Relaxed structures from a DFT study of an O vacancy in amorphous In-Ga-Zn oxide (In:Ga:Zn = 5:1:3)

They can include metastable forms and reference structures, such as a clean host or a free molecule. Learned potentials proposed many of the starting structures, and made any amorphous part.

A periodic cell (Ga8In40O95Zn24), relaxed in r2SCAN:
167
Lattice="12.9704 0 0 0 12.9704 0 0 0 12.9704" pbc="T T T"
O 10.79 7.068 0.042
O 5.785 4.255 0.071
O 0.311 4.529 0.193
O 10.364 2.813 0.292
Zn 12.326 10.993 0.383
In 11.147 4.947 0.532
O 10.506 10.336 0.565
Zn 4.098 4.362 0.928
O 2.972 6.016 0.977
O 2.296 0.634 1.121
O 7.576 1.582 1.096
In 1.157 2.735 1.087
In 4.105 7.794 1.117
Zn 4.333 0.725 1.151
In 7.496 4.373 1.152
O 5.893 8.945 1.231
In 2.837 11.153 1.27
O 2.614 9.126 1.523
O 4.791 11.807 1.522
Zn 7.517 7.857 1.616
Zn 9.342 2.217 1.813
O 0.69 11.193 1.77
In 6.586 10.749 2.006
In 0.61 8.984 2.171
Ga 10.178 9.775 2.222
O 7.355 6.131 2.315
In 11.386 0.176 2.425
O 10.494 5.356 2.505
O 12.905 1.812 2.583
O 8.428 9.3 2.637
O 4.462 4.409 2.832
O 0.672 6.998 2.823
O 4.898 1.377 2.924
O 8.109 3.443 2.866
O 1.844 3.8 2.881
In 1.355 0.163 3.034
Zn 6.932 1.612 2.993
O 11.531 8.811 3.022
In 2.427 5.843 3.096
O 7.034 12.479 3.065
O 4.314 7.147 3.166
O 10.351 11.293 3.306
O 9.857 1.251 3.424
Zn 5.73 5.75 3.395
O 2.926 11.811 3.451
In 11.758 6.541 3.735
In 3.593 2.775 3.803
In 4.908 12.396 3.878
In 8.867 5.093 4.043
O 5.572 10.347 4.031
In 8.734 12.436 4.188
O 12.661 12.515 4.173
O 0.838 9.711 4.326
In 0.412 2.977 4.411
O 2.04 1.52 4.495
O 12.261 4.686 4.707
In 4.812 8.485 4.676
In 8.659 8.831 4.724
In 11.893 10.539 4.701
O 6.81 5.163 4.87
O 9.73 6.91 4.856
O 7.385 1.442 5.005
O 6.838 8.006 5.049
Zn 2.275 10.94 5.012
O 2.226 6.279 5.178
O 8.09 10.782 5.45
In 9.958 1.928 5.572
In 1.386 8.132 5.554
O 4.516 3.055 5.66
O 12.482 7.191 5.739
O 3.278 9.432 5.724
O 10.065 12.82 5.725
O 8.949 3.727 5.813
In 6.638 3.3 5.886
O 10.36 9.49 5.859
O 12.063 2.065 5.983
Zn 6.234 10.722 5.981
O 5.188 12.488 6
In 0.038 0.239 6.22
O 1.531 3.665 6.199
In 6.666 6.556 6.528
O 4.659 7.247 6.501
Zn 10.761 7.648 6.522
O 1.924 12.195 6.462
In 0.143 5.238 6.553
Zn 6.848 0.459 6.672
O 12.304 11.261 6.705
Ga 3.119 3.07 6.864
Zn 3.198 6.056 6.851
In 9.666 11.226 6.96
Zn 3.716 12.71 7.387
O 1.516 8.897 7.529
O 6.74 4.753 7.589
O 5.783 9.985 7.726
O 9.807 1.815 7.842
O 6.877 2.115 7.753
O 7.918 12.245 7.843
O 2.99 1.582 7.907
Zn 8.537 3.377 7.883
In 3.761 9.191 7.861
O 3.557 4.513 8.013
O 1.383 6.214 8.039
In 1.004 10.916 7.955
O 11.876 4.502 8.113
O 7.827 7.425 8.094
O 0.157 0.843 8.431
In 11.72 2.457 8.425
O 10.934 7.628 8.392
O 2.989 11.064 8.698
Zn 5.24 4.621 8.849
O 10.411 11.74 8.778
Zn 6.48 8.501 8.923
O 4.982 12.848 9.001
In 0.607 7.913 9.147
Ga 1.67 1.617 9.175
O 4.677 7.813 9.186
O 9.217 4.401 9.347
Zn 2.023 4.866 9.315
Zn 7.87 5.851 9.33
In 6.596 11.383 9.257
In 9.257 0.4 9.428
Zn 6.004 1.493 9.368
Zn 9.425 8.488 9.419
In 10.993 5.792 9.552
O 0.239 10.121 9.748
O 1.027 3.254 9.761
O 7.796 9.649 10.119
O 7.34 0.189 10.345
O 4.923 2.917 10.326
O 6.259 5.382 10.295
In 11.541 11.188 10.348
O 10.696 1.781 10.434
O 2.236 8.436 10.423
O 9.255 6.829 10.45
In 3.737 11.954 10.5
O 12.493 7.012 10.639
O 2.555 0.902 10.7
Ga 3.69 7.347 10.672
O 5.29 10.63 10.766
O 2.853 5.693 10.86
O 10.599 9.35 10.959
In 9.502 3.422 11.254
Ga 6.242 3.89 11.319
O 11.297 4.543 11.288
O 7.584 2.648 11.378
Zn 12.888 3.448 11.367
O 9.867 12.304 11.406
Ga 3.758 2.124 11.547
Zn 1.447 9.817 11.464
O 12.615 12.181 11.844
Ga 11.78 8.162 11.903
In 6.215 9.34 12.05
In 9.042 10.428 12.034
O 4.737 7.824 12.095
O 2.455 11.372 12.099
Zn 1.347 0.169 12.245
Ga 9.099 6.879 12.245
O 4.917 0.863 12.29
In 7.074 0.561 12.372
In 11.198 0.841 12.423
O 0.183 1.806 12.394
Zn 1.87 5.411 12.456
O 8.837 5.101 12.714
O 8.087 8.344 12.72
O 2.938 3.198 12.807
O 0.096 9.145 12.807
O 7.304 11.227 12.939

A periodic cell (Ga8In40O95Zn24), relaxed in HSE06:
167
Lattice="12.9704 0 0 0 12.9704 0 0 0 12.9704" pbc="T T T"
O 10.807 7.056 0.022
O 5.806 4.253 0.08
O 0.311 4.528 0.192
O 10.373 2.82 0.279
Zn 12.322 10.989 0.379
In 11.146 4.942 0.525
O 10.498 10.345 0.577
Zn 4.112 4.366 0.932
O 2.995 6.031 0.989
O 2.282 0.617 1.133
O 7.61 1.456 1.119
In 1.157 2.741 1.087
In 4.109 7.818 1.125
Zn 4.317 0.707 1.162
In 7.504 4.461 1.15
O 5.896 8.961 1.223
In 2.811 11.152 1.279
O 2.606 9.127 1.519
O 4.761 11.79 1.537
Zn 7.529 7.898 1.618
Zn 9.323 2.208 1.784
O 0.685 11.166 1.774
In 6.557 10.76 1.999
In 0.61 8.983 2.187
Ga 10.194 9.786 2.235
O 7.345 6.174 2.316
In 11.397 0.203 2.426
O 10.517 5.352 2.503
O 12.928 1.828 2.591
O 8.449 9.313 2.656
O 8.113 3.466 2.809
O 4.471 4.41 2.838
O 0.672 6.998 2.82
O 4.881 1.359 2.935
O 1.861 3.812 2.873
In 1.365 0.183 3.048
Zn 6.92 1.587 2.979
O 11.545 8.818 3.019
In 2.432 5.854 3.093
O 7.017 12.44 3.101
O 4.325 7.162 3.164
O 10.373 11.304 3.313
O 9.852 1.247 3.418
Zn 5.735 5.755 3.403
O 2.912 11.819 3.466
In 11.771 6.529 3.737
In 3.606 2.784 3.8
In 4.895 12.382 3.888
In 8.887 5.075 4.038
O 5.543 10.332 4.04
In 8.743 12.42 4.163
O 12.675 12.527 4.168
In 0.431 2.994 4.405
O 0.826 9.698 4.355
O 2.051 1.545 4.492
O 12.279 4.688 4.715
In 4.816 8.468 4.694
In 8.665 8.83 4.724
In 11.901 10.56 4.706
O 9.733 6.908 4.832
O 6.842 5.159 4.861
O 7.338 1.468 4.983
Zn 2.277 10.92 5.016
O 6.849 8.025 5.081
O 2.251 6.31 5.157
O 8.096 10.78 5.446
In 9.987 1.922 5.554
In 1.373 8.121 5.572
O 4.511 3.077 5.654
O 12.486 7.167 5.747
O 3.279 9.41 5.74
O 10.016 12.831 5.722
O 8.975 3.703 5.784
O 12.078 2.049 5.946
In 6.636 3.299 5.87
O 10.364 9.509 5.851
Zn 6.238 10.719 5.973
O 5.186 12.484 5.995
In 0.07 0.253 6.217
O 1.54 3.69 6.191
In 6.678 6.543 6.519
O 4.683 7.217 6.488
Zn 10.763 7.657 6.504
O 1.922 12.186 6.469
In 0.129 5.221 6.572
Zn 6.853 0.465 6.654
O 12.312 11.295 6.697
Zn 3.206 6.046 6.832
Ga 3.118 3.078 6.858
In 9.645 11.24 6.949
Zn 3.716 12.72 7.383
O 1.506 8.896 7.535
O 6.751 4.734 7.558
O 6.868 2.113 7.743
O 5.768 9.999 7.728
O 9.811 1.798 7.841
O 7.902 12.236 7.847
O 2.981 1.593 7.898
Zn 8.539 3.362 7.867
In 3.755 9.22 7.858
In 0.989 10.905 7.946
O 3.569 4.511 8.01
O 1.381 6.212 8.033
O 11.884 4.475 8.131
O 7.778 7.399 8.108
O 0.164 0.893 8.423
In 11.694 2.444 8.446
O 10.846 7.586 8.371
O 2.965 11.058 8.702
Zn 5.266 4.583 8.828
O 10.393 11.72 8.772
Zn 6.451 8.506 8.91
O 4.968 12.836 9.01
Ga 1.68 1.639 9.182
O 4.635 7.844 9.181
In 0.659 7.906 9.165
O 9.218 4.38 9.344
Zn 2.053 4.879 9.321
Zn 7.872 5.832 9.335
In 6.585 11.385 9.262
In 9.258 0.383 9.428
Zn 5.998 1.476 9.354
Zn 9.39 8.468 9.427
In 10.981 5.788 9.539
O 0.22 10.129 9.731
O 1.076 3.269 9.799
O 7.761 9.644 10.129
O 7.347 0.194 10.344
O 4.936 2.895 10.344
O 6.263 5.343 10.286
In 11.521 11.175 10.342
O 10.687 1.766 10.436
O 9.248 6.81 10.455
O 2.228 8.457 10.452
In 3.72 11.934 10.49
O 12.47 7.034 10.594
O 2.565 0.898 10.699
Ga 3.686 7.377 10.685
O 5.29 10.653 10.779
O 2.832 5.736 10.874
O 10.578 9.351 10.965
In 9.515 3.417 11.254
Ga 6.25 3.87 11.33
O 11.299 4.544 11.275
O 7.606 2.651 11.423
Zn 12.895 3.449 11.372
O 9.87 12.291 11.399
Zn 1.417 9.842 11.469
Ga 3.764 2.11 11.561
O 12.605 12.17 11.827
Ga 11.777 8.162 11.884
In 6.224 9.355 12.044
O 4.739 7.853 12.102
In 9.046 10.434 12.054
O 2.455 11.379 12.101
Zn 1.339 0.168 12.242
Ga 9.112 6.888 12.242
O 4.935 0.879 12.319
In 7.072 0.568 12.361
In 11.205 0.829 12.432
O 0.18 1.804 12.405
Zn 1.873 5.438 12.484
O 8.854 5.115 12.718
O 8.093 8.342 12.717
O 2.952 3.18 12.83
O 0.081 9.141 12.795
O 7.301 11.207 12.939
